Relaxed surfaces of TiSe2 (P-3m1)

Miller indices refer to the conventional cell with roughly a = 3.5 Å, c = 6.0 Å. A slab's termination, or an adsorbate's site, needn't be the most stable one. Unless it was free, the lattice is the bulk crystal's, which may come from another functional.

A (0001) slab (6 Se and 3 Ti atoms), relaxed in r2SCAN+rVV10:
9
Lattice="3.5433 0 0 -1.7717 3.0686 0 0 0 29.9083" pbc="T T F"
Se 1.772 1.023 7.335
Ti 0 0 8.862
Se 0 2.046 10.382
Se 1.772 1.023 13.432
Ti 0 0 14.954
Se 0 2.046 16.477
Se 1.772 1.023 19.526
Ti 0 0 21.046
Se 0 2.046 22.573
